Relaxed structures from a DFT study of the reaction N-H* + N-SiH(NMe2)2* → (N)2SiH(NMe2)* + HNMe2 (later ligand exchange; following N-H* + SiH(NMe2)3 → N-SiH(NMe2)2* + HNMe2; the grafted Si is bonded to one NH of the surface) on β-Si3N4(0001) with 6.0 NH2 and 6.0 NH per nm²

They can include metastable forms and reference structures, such as a clean host or a free molecule. Learned potentials proposed many of the starting structures, and made any amorphous part.

A slab (C2H50N70Si46), relaxed in r2SCAN+rVV10 with the first 60 atoms held:
168
Lattice="13.1581 0 0 -6.5791 11.3953 0 0 0 25" pbc="T T F"
H 10.907 0.976 6
H 6.859 1.361 6
H 1.971 1.461 6
H 4.328 4.775 6
H 0.28 5.159 6
H 8.55 5.26 6
H -2.251 8.573 6
H 6.859 8.958 6
H 1.971 9.058 6
H 4.546 1.866 6.36
H -0.657 2.727 6.36
H 9.268 3.005 6.359
H -2.033 5.664 6.36
H 5.922 6.525 6.36
H 2.69 6.803 6.359
H 4.546 9.463 6.36
H -0.657 10.323 6.36
H -3.89 10.602 6.359
N 8.772 0 7.197
Si 10.487 0.212 7.197
Si 7.731 1.378 7.197
Si 1.52 2.207 7.197
N -0.203 2.392 7.197
N 4.609 2.426 7.197
N 8.752 2.779 7.197
N 2.193 3.798 7.197
Si 3.908 4.011 7.197
Si 1.152 5.177 7.197
Si 8.099 6.006 7.197
N -1.97 6.225 7.197
N 6.376 6.19 7.197
N 2.173 6.577 7.197
N -4.386 7.597 7.197
Si -2.672 7.809 7.197
Si 7.731 8.975 7.197
Si 1.52 9.804 7.197
N -0.203 9.989 7.197
N 4.609 10.023 7.197
N -4.406 10.375 7.197
N 4.386 0 8.649
N 10.985 1.02 8.649
N 1.97 1.372 8.649
N 6.782 1.406 8.649
Si 5.059 1.591 8.649
Si -1.152 2.42 8.649
Si 9.251 3.586 8.649
N -2.193 3.798 8.649
N 4.406 4.818 8.649
N 0.203 5.205 8.649
N 8.549 5.171 8.649
Si -1.52 5.39 8.649
Si 5.427 6.218 8.649
Si 2.672 7.384 8.649
N 4.386 7.597 8.649
N -2.173 8.617 8.649
N 1.97 8.969 8.649
N 6.782 9.003 8.649
Si 5.059 9.188 8.649
Si -1.152 10.017 8.649
Si -3.908 11.183 8.649
N 8.767 0.002 10.11
Si 10.485 0.207 10.102
Si 7.735 1.394 10.097
Si 1.503 2.206 10.105
N -0.223 2.39 10.104
N 4.597 2.409 10.089
N 8.764 2.793 10.098
N 2.185 3.798 10.129
Si 3.903 3.997 10.098
Si 1.155 5.191 10.106
Si 8.086 6.007 10.1
N -1.959 6.211 10.097
N 6.36 6.181 10.095
N 2.178 6.592 10.101
N -4.38 7.593 10.12
Si -2.662 7.796 10.102
Si 7.749 8.983 10.094
Si 1.506 9.805 10.105
N -0.221 9.985 10.105
N 4.616 10.016 10.08
N -4.397 10.391 10.097
N 6.774 1.448 11.534
N 6.802 8.987 11.536
Si 5.088 9.159 11.507
N 10.974 1.016 11.568
N 1.945 1.378 11.565
Si 5.057 1.589 11.553
Si -1.165 2.407 11.57
Si 9.253 3.609 11.557
N 4.394 4.798 11.555
N 0.216 5.223 11.564
N 8.537 5.18 11.554
Si -1.502 5.39 11.562
Si 5.411 6.192 11.553
Si 2.661 7.401 11.567
N 4.384 7.583 11.638
N -2.178 8.597 11.561
N 1.958 8.976 11.565
Si -1.161 9.992 11.574
Si -3.916 11.198 11.564
N -2.188 3.802 11.657
N -2.192 11.388 11.667
N 4.541 2.455 12.935
N 8.737 2.751 12.942
N 6.414 6.196 12.937
N -2.019 6.256 12.941
N 4.602 10.047 12.855
N -4.428 10.322 12.941
N 8.73 0.037 13.014
Si 10.449 0.181 12.993
Si 7.698 1.394 12.99
Si 1.515 2.204 13.034
N -0.192 2.364 12.979
Si 3.873 4.024 13.017
Si 1.13 5.18 13.037
Si 8.111 6.002 13.019
N 2.147 6.564 12.973
Si -2.693 7.823 13.025
Si 7.708 8.954 13.012
Si 1.545 9.832 13.02
N -0.159 9.952 12.975
N 2.167 3.803 13.181
N 8.759 7.593 13.18
H 4.127 1.819 13.616
H -2.408 5.619 13.635
H 6.067 6.867 13.621
H 4.349 9.414 13.603
H -3.678 10.278 13.631
H 9.423 2.778 13.689
H -0.541 3.009 13.686
H 2.9 6.511 13.659
H -0.493 10.635 13.656
N 6.71 1.288 14.396
N 2.107 1.384 14.436
N 4.314 4.93 14.427
N 0.128 5.092 14.442
N 8.663 5.184 14.441
N -2.276 8.722 14.44
N 6.71 8.868 14.426
H 6.03 2.019 14.542
H 1.785 0.437 14.58
H 8.289 4.266 14.628
H 5.299 5.109 14.562
H -0.506 5.86 14.606
H -1.3 8.916 14.611
N 2.253 9.409 14.551
N 10.597 0.513 14.693
H 6.092 9.632 14.66
H 2.137 8.494 14.964
H 11.545 0.531 15.061
H 7.194 1.042 15.249
H 7.201 8.548 15.249
H 2.043 1.923 15.289
H 3.887 4.589 15.278
H 0.626 4.844 15.286
H 8.647 5.757 15.273
H -2.748 8.424 15.282
Si 3.001 10.688 15.498
H 3.937 7.912 15.914
H 8.545 0.049 16.259
N 4.034 9.885 16.631
C 4.116 8.456 16.842
H 5.125 8.183 17.176
H 11.014 0.324 17.571
H 3.411 8.094 17.607
C 4.501 10.648 17.772
H 5.55 10.414 17.997
H 3.915 10.445 18.681

A slab (C2H50N70Si46), relaxed in r2SCAN+rVV10 with the first 60 atoms held:
168
Lattice="13.1581 0 0 -6.5791 11.3953 0 0 0 25" pbc="T T F"
H 10.907 0.976 6
H 6.859 1.361 6
H 1.971 1.461 6
H 4.328 4.775 6
H 0.28 5.159 6
H 8.55 5.26 6
H -2.251 8.573 6
H 6.859 8.958 6
H 1.971 9.058 6
H 4.546 1.866 6.36
H -0.657 2.727 6.36
H 9.268 3.005 6.359
H -2.033 5.664 6.36
H 5.922 6.525 6.36
H 2.69 6.803 6.359
H 4.546 9.463 6.36
H -0.657 10.323 6.36
H -3.89 10.602 6.359
N 8.772 0 7.197
Si 10.487 0.212 7.197
Si 7.731 1.378 7.197
Si 1.52 2.207 7.197
N -0.203 2.392 7.197
N 4.609 2.426 7.197
N 8.752 2.779 7.197
N 2.193 3.798 7.197
Si 3.908 4.011 7.197
Si 1.152 5.177 7.197
Si 8.099 6.006 7.197
N -1.97 6.225 7.197
N 6.376 6.19 7.197
N 2.173 6.577 7.197
N -4.386 7.597 7.197
Si -2.672 7.809 7.197
Si 7.731 8.975 7.197
Si 1.52 9.804 7.197
N -0.203 9.989 7.197
N 4.609 10.023 7.197
N -4.406 10.375 7.197
N 4.386 0 8.649
N 10.985 1.02 8.649
N 1.97 1.372 8.649
N 6.782 1.406 8.649
Si 5.059 1.591 8.649
Si -1.152 2.42 8.649
Si 9.251 3.586 8.649
N -2.193 3.798 8.649
N 4.406 4.818 8.649
N 0.203 5.205 8.649
N 8.549 5.171 8.649
Si -1.52 5.39 8.649
Si 5.427 6.218 8.649
Si 2.672 7.384 8.649
N 4.386 7.597 8.649
N -2.173 8.617 8.649
N 1.97 8.969 8.649
N 6.782 9.003 8.649
Si 5.059 9.188 8.649
Si -1.152 10.017 8.649
Si -3.908 11.183 8.649
N 8.781 0.004 10.113
Si 10.504 0.187 10.101
Si 7.747 1.392 10.094
Si 1.51 2.209 10.099
N -0.214 2.393 10.09
N 4.618 2.411 10.091
N 8.764 2.796 10.095
N 2.197 3.798 10.13
Si 3.918 3.997 10.101
Si 1.161 5.186 10.099
Si 8.085 6.013 10.102
N -1.968 6.209 10.095
N 6.359 6.198 10.098
N 2.182 6.586 10.088
N 8.764 7.608 10.141
Si -2.668 7.799 10.104
Si 7.721 8.997 10.114
Si 1.511 9.812 10.085
N -0.213 9.988 10.09
N 4.614 9.991 10.134
N -4.4 10.389 10.092
N 1.968 1.374 11.548
N 6.805 1.421 11.543
Si 5.09 1.577 11.542
Si 2.659 7.401 11.545
N 1.96 8.978 11.523
Si -3.884 11.204 11.538
N 11.033 0.97 11.556
Si -1.152 2.403 11.553
Si 9.243 3.61 11.557
N 10.967 3.789 11.645
N 4.426 4.79 11.555
N 0.217 5.213 11.552
N 8.53 5.185 11.558
Si -1.503 5.378 11.554
Si 5.416 6.206 11.561
N -2.153 8.591 11.558
N 6.781 9.049 11.589
Si 5.047 9.184 11.645
Si -1.144 9.993 11.557
N -2.168 11.386 11.63
N 4.378 7.588 11.668
N -0.132 2.435 12.923
N 4.575 2.426 12.924
N 8.74 2.753 12.942
N -2.011 6.24 12.94
N 6.425 6.24 12.942
N 2.183 6.505 12.919
N -0.137 9.992 12.947
N -4.351 10.329 12.917
Si 10.499 0.23 13.025
Si 7.732 1.378 13.004
Si 1.559 2.203 13.013
Si 3.921 3.997 13.011
Si 1.156 5.145 13.009
Si 8.118 6.017 13.024
Si -2.666 7.816 13.023
Si 7.769 8.984 13.01
Si 1.561 9.831 12.979
N 8.794 0.027 13.106
N 4.502 9.969 13.117
N 2.213 3.79 13.181
N -4.374 7.601 13.179
H 4.182 1.795 13.619
H 9.514 2.673 13.605
H -0.458 3.135 13.591
H -2.432 5.609 13.621
H 2.972 6.434 13.56
H -3.594 10.282 13.597
H -0.466 10.681 13.624
H 6.032 6.839 13.666
N 6.747 1.256 14.416
N 10.909 1.256 14.355
N 2.111 1.368 14.421
H 11.887 1.495 14.443
N 4.39 4.858 14.417
N 0.155 5.073 14.418
N 8.677 5.19 14.432
N -2.229 8.717 14.431
N 2.179 9.052 14.372
H 1.824 0.409 14.549
N 6.85 9.042 14.467
H 6.098 2.002 14.616
H 8.387 4.232 14.566
H 5.365 5.077 14.558
H -0.516 5.815 14.555
H 1.772 8.155 14.587
H -1.253 8.928 14.576
Si 3.859 9.271 14.653
H 6.445 9.945 14.678
H 7.236 0.948 15.246
H 10.538 0.942 15.24
H 2.038 1.897 15.279
H 3.943 4.558 15.27
H 0.642 4.847 15.274
H 8.64 5.722 15.29
H -2.673 8.408 15.284
H 7.381 8.712 15.261
H 2.583 6.644 15.427
H 4.159 10.391 15.582
N 4.284 7.907 15.662
C 3.227 7.056 16.199
H 5.771 9.076 16.627
H 3.678 6.205 16.718
C 5.261 8.122 16.725
H 6.016 7.324 16.751
H 2.599 7.59 16.929
H 4.759 8.136 17.702

A slab (C2H50N70Si46), relaxed in r2SCAN+rVV10 with the first 60 atoms held:
168
Lattice="13.1581 0 0 -6.5791 11.3953 0 0 0 25" pbc="T T F"
H 10.907 0.976 6
H 6.859 1.361 6
H 1.971 1.461 6
H 4.328 4.775 6
H 0.28 5.159 6
H 8.55 5.26 6
H -2.251 8.573 6
H 6.859 8.958 6
H 1.971 9.058 6
H 4.546 1.866 6.36
H -0.657 2.727 6.36
H 9.268 3.005 6.359
H -2.033 5.664 6.36
H 5.922 6.525 6.36
H 2.69 6.803 6.359
H 4.546 9.463 6.36
H -0.657 10.323 6.36
H -3.89 10.602 6.359
N 8.772 0 7.197
Si 10.487 0.212 7.197
Si 7.731 1.378 7.197
Si 1.52 2.207 7.197
N -0.203 2.392 7.197
N 4.609 2.426 7.197
N 8.752 2.779 7.197
N 2.193 3.798 7.197
Si 3.908 4.011 7.197
Si 1.152 5.177 7.197
Si 8.099 6.006 7.197
N -1.97 6.225 7.197
N 6.376 6.19 7.197
N 2.173 6.577 7.197
N -4.386 7.597 7.197
Si -2.672 7.809 7.197
Si 7.731 8.975 7.197
Si 1.52 9.804 7.197
N -0.203 9.989 7.197
N 4.609 10.023 7.197
N -4.406 10.375 7.197
N 4.386 0 8.649
N 10.985 1.02 8.649
N 1.97 1.372 8.649
N 6.782 1.406 8.649
Si 5.059 1.591 8.649
Si -1.152 2.42 8.649
Si 9.251 3.586 8.649
N -2.193 3.798 8.649
N 4.406 4.818 8.649
N 0.203 5.205 8.649
N 8.549 5.171 8.649
Si -1.52 5.39 8.649
Si 5.427 6.218 8.649
Si 2.672 7.384 8.649
N 4.386 7.597 8.649
N -2.173 8.617 8.649
N 1.97 8.969 8.649
N 6.782 9.003 8.649
Si 5.059 9.188 8.649
Si -1.152 10.017 8.649
Si -3.908 11.183 8.649
N 8.779 0.005 10.115
Si 10.501 0.192 10.102
Si 7.745 1.392 10.096
Si 1.509 2.208 10.1
N -0.215 2.39 10.092
N 4.62 2.413 10.094
N 8.764 2.794 10.095
N 2.196 3.797 10.13
Si 3.917 3.997 10.103
Si 1.16 5.183 10.098
Si 8.086 6.011 10.102
N -1.968 6.209 10.095
N 6.36 6.195 10.096
N 2.18 6.583 10.086
N 8.765 7.606 10.141
Si -2.667 7.8 10.104
Si 7.725 8.997 10.114
Si 1.51 9.812 10.085
N -0.214 9.991 10.092
N 4.616 9.998 10.125
N -4.397 10.389 10.094
N 1.969 1.375 11.549
N 6.805 1.424 11.549
N 0.214 5.205 11.549
Si 2.657 7.397 11.542
N 1.961 8.977 11.518
Si -3.883 11.205 11.541
N 11.025 0.971 11.561
Si 5.09 1.587 11.551
Si -1.154 2.4 11.556
Si 9.246 3.605 11.557
N 10.967 3.787 11.646
N 4.419 4.795 11.558
N 8.533 5.18 11.556
Si -1.504 5.376 11.552
Si 5.414 6.206 11.556
N 4.379 7.591 11.647
N -2.154 8.594 11.558
N 6.786 9.046 11.59
Si 5.055 9.185 11.621
Si -1.143 9.996 11.561
N -2.166 11.392 11.642
N -0.138 2.425 12.928
N 4.578 2.446 12.934
N 8.75 2.743 12.944
N -2.01 6.241 12.937
N 6.427 6.231 12.935
N 2.17 6.504 12.914
N -4.354 10.33 12.92
Si 10.495 0.216 13.026
Si 7.736 1.371 13.007
Si 1.555 2.201 13.015
Si 3.908 4.015 13.021
Si 1.147 5.146 13.009
Si 8.121 6.015 13.019
Si -2.666 7.817 13.021
Si 7.768 8.984 13.019
Si 1.563 9.816 12.982
N -0.135 9.985 12.953
N 8.79 0.016 13.119
N 4.504 9.971 13.086
N 2.204 3.791 13.182
N -4.373 7.599 13.175
H 4.179 1.812 13.625
H 9.518 2.678 13.613
H -0.47 3.114 13.604
H -2.425 5.61 13.622
H 2.913 6.477 13.61
H 6.053 6.856 13.645
H -3.601 10.289 13.604
H -0.462 10.677 13.628
N 10.937 1.182 14.383
N 6.745 1.262 14.418
N 2.11 1.368 14.424
N 4.354 4.893 14.437
N 0.15 5.075 14.42
N 8.675 5.188 14.43
N -2.231 8.713 14.433
N 2.205 9.018 14.351
H 11.919 1.409 14.467
H 4.447 7.647 14.461
Si 3.93 9.023 14.477
N 6.868 9.015 14.487
H 1.815 0.411 14.554
H 6.089 2.008 14.599
H 8.375 4.233 14.566
H 5.334 5.078 14.593
H -0.515 5.822 14.56
H 1.773 8.134 14.588
H -1.255 8.922 14.579
H 6.384 9.871 14.725
H 10.559 0.882 15.268
H 7.23 0.977 15.257
H 2.039 1.899 15.28
H 3.894 4.591 15.284
H 0.647 4.858 15.273
H 8.626 5.722 15.286
H -2.675 8.398 15.284
H 7.411 8.7 15.279
N 4.281 9.604 16.071
H 2.636 10.899 16.087
H 5.611 8.045 16.498
C 3.408 10.527 16.763
C 5.176 8.919 16.979
H 3.962 11.379 17.186
H 5.996 9.564 17.331
H 2.892 10.033 17.599
H 4.629 8.578 17.87

A slab (C2H50N70Si46), relaxed in r2SCAN+rVV10 with the first 60 atoms held:
168
Lattice="13.1581 0 0 -6.5791 11.3953 0 0 0 25" pbc="T T F"
H 10.907 0.976 6
H 6.859 1.361 6
H 1.971 1.461 6
H 4.328 4.775 6
H 0.28 5.159 6
H 8.55 5.26 6
H -2.251 8.573 6
H 6.859 8.958 6
H 1.971 9.058 6
H 4.546 1.866 6.36
H -0.657 2.727 6.36
H 9.268 3.005 6.359
H -2.033 5.664 6.36
H 5.922 6.525 6.36
H 2.69 6.803 6.359
H 4.546 9.463 6.36
H -0.657 10.323 6.36
H -3.89 10.602 6.359
N 8.772 0 7.197
Si 10.487 0.212 7.197
Si 7.731 1.378 7.197
Si 1.52 2.207 7.197
N -0.203 2.392 7.197
N 4.609 2.426 7.197
N 8.752 2.779 7.197
N 2.193 3.798 7.197
Si 3.908 4.011 7.197
Si 1.152 5.177 7.197
Si 8.099 6.006 7.197
N -1.97 6.225 7.197
N 6.376 6.19 7.197
N 2.173 6.577 7.197
N -4.386 7.597 7.197
Si -2.672 7.809 7.197
Si 7.731 8.975 7.197
Si 1.52 9.804 7.197
N -0.203 9.989 7.197
N 4.609 10.023 7.197
N -4.406 10.375 7.197
N 4.386 0 8.649
N 10.985 1.02 8.649
N 1.97 1.372 8.649
N 6.782 1.406 8.649
Si 5.059 1.591 8.649
Si -1.152 2.42 8.649
Si 9.251 3.586 8.649
N -2.193 3.798 8.649
N 4.406 4.818 8.649
N 0.203 5.205 8.649
N 8.549 5.171 8.649
Si -1.52 5.39 8.649
Si 5.427 6.218 8.649
Si 2.672 7.384 8.649
N 4.386 7.597 8.649
N -2.173 8.617 8.649
N 1.97 8.969 8.649
N 6.782 9.003 8.649
Si 5.059 9.188 8.649
Si -1.152 10.017 8.649
Si -3.908 11.183 8.649
N 8.768 0 10.107
Si 10.485 0.207 10.103
Si 7.736 1.393 10.094
Si 1.502 2.205 10.106
N -0.224 2.388 10.106
N 4.595 2.409 10.088
N 8.766 2.792 10.097
N 2.183 3.798 10.129
Si 3.902 3.997 10.098
Si 1.155 5.191 10.106
Si 8.086 6.007 10.1
N -1.959 6.211 10.097
N 6.36 6.181 10.095
N 2.177 6.593 10.101
N -4.38 7.594 10.12
Si -2.662 7.796 10.103
Si 7.749 8.983 10.093
Si 1.506 9.803 10.108
N -0.221 9.983 10.106
N 4.617 10.017 10.08
N -4.397 10.39 10.096
N 6.773 1.448 11.525
Si 5.057 1.589 11.55
N 6.803 8.988 11.536
Si 5.089 9.158 11.507
N 10.974 1.013 11.573
N 1.943 1.376 11.565
Si -1.165 2.404 11.573
Si 9.252 3.608 11.556
N 4.392 4.798 11.554
N 0.216 5.224 11.564
N 8.537 5.18 11.553
Si -1.503 5.389 11.561
Si 5.411 6.191 11.552
Si 2.661 7.4 11.568
N 4.385 7.583 11.638
N -2.177 8.596 11.562
N 1.955 8.974 11.573
Si -1.16 9.992 11.575
Si -3.915 11.198 11.563
N -2.189 3.801 11.659
N -2.192 11.388 11.664
N 4.541 2.455 12.928
N 8.73 2.752 12.939
N 6.414 6.197 12.937
N -2.02 6.253 12.942
N 4.596 10.045 12.856
N -4.423 10.319 12.939
N 8.724 0.038 13.007
Si 10.438 0.176 12.995
Si 7.688 1.395 12.985
Si 1.515 2.203 13.034
N -0.193 2.363 12.982
Si 3.873 4.022 13.015
Si 1.131 5.18 13.037
Si 8.11 6 13.019
N 2.153 6.561 12.976
Si -2.693 7.821 13.025
Si 7.713 8.952 13.009
Si 1.541 9.835 13.029
N -0.163 9.955 12.979
N 2.166 3.803 13.181
N 8.76 7.591 13.181
H 4.147 1.82 13.621
H -2.41 5.617 13.635
H 6.065 6.865 13.622
H 4.342 9.405 13.598
H -3.674 10.275 13.629
H 9.409 2.785 13.692
H -0.536 3.02 13.683
H 2.913 6.493 13.652
H -0.495 10.651 13.65
N 6.703 1.277 14.383
N 2.107 1.383 14.438
N 4.313 4.926 14.425
N 0.126 5.091 14.441
N 8.659 5.181 14.443
N -2.274 8.72 14.441
N 6.707 8.88 14.418
H 1.787 0.437 14.583
H 6.049 2.019 14.575
H 8.274 4.267 14.631
H 5.297 5.11 14.563
H -0.507 5.862 14.6
H -1.297 8.92 14.6
N 2.242 9.422 14.574
H 6.107 9.666 14.617
N 10.594 0.499 14.705
H 2.271 8.473 14.923
H 11.54 0.568 15.07
H 7.216 0.956 15.203
H 2.044 1.924 15.289
H 3.879 4.598 15.276
H 0.631 4.859 15.286
H 8.64 5.758 15.273
H -2.737 8.417 15.286
H 7.193 8.587 15.254
Si 3.034 10.671 15.525
H 3.992 9.911 16.395
N 8.445 0.089 16.506
H 0.597 9.825 16.618
H 9.555 1.855 16.653
C 8.793 1.31 17.21
C 0.834 10.724 17.187
H 7.911 1.957 17.306
H -0.084 11.319 17.273
H 9.169 1.115 18.225
H 1.136 10.428 18.202
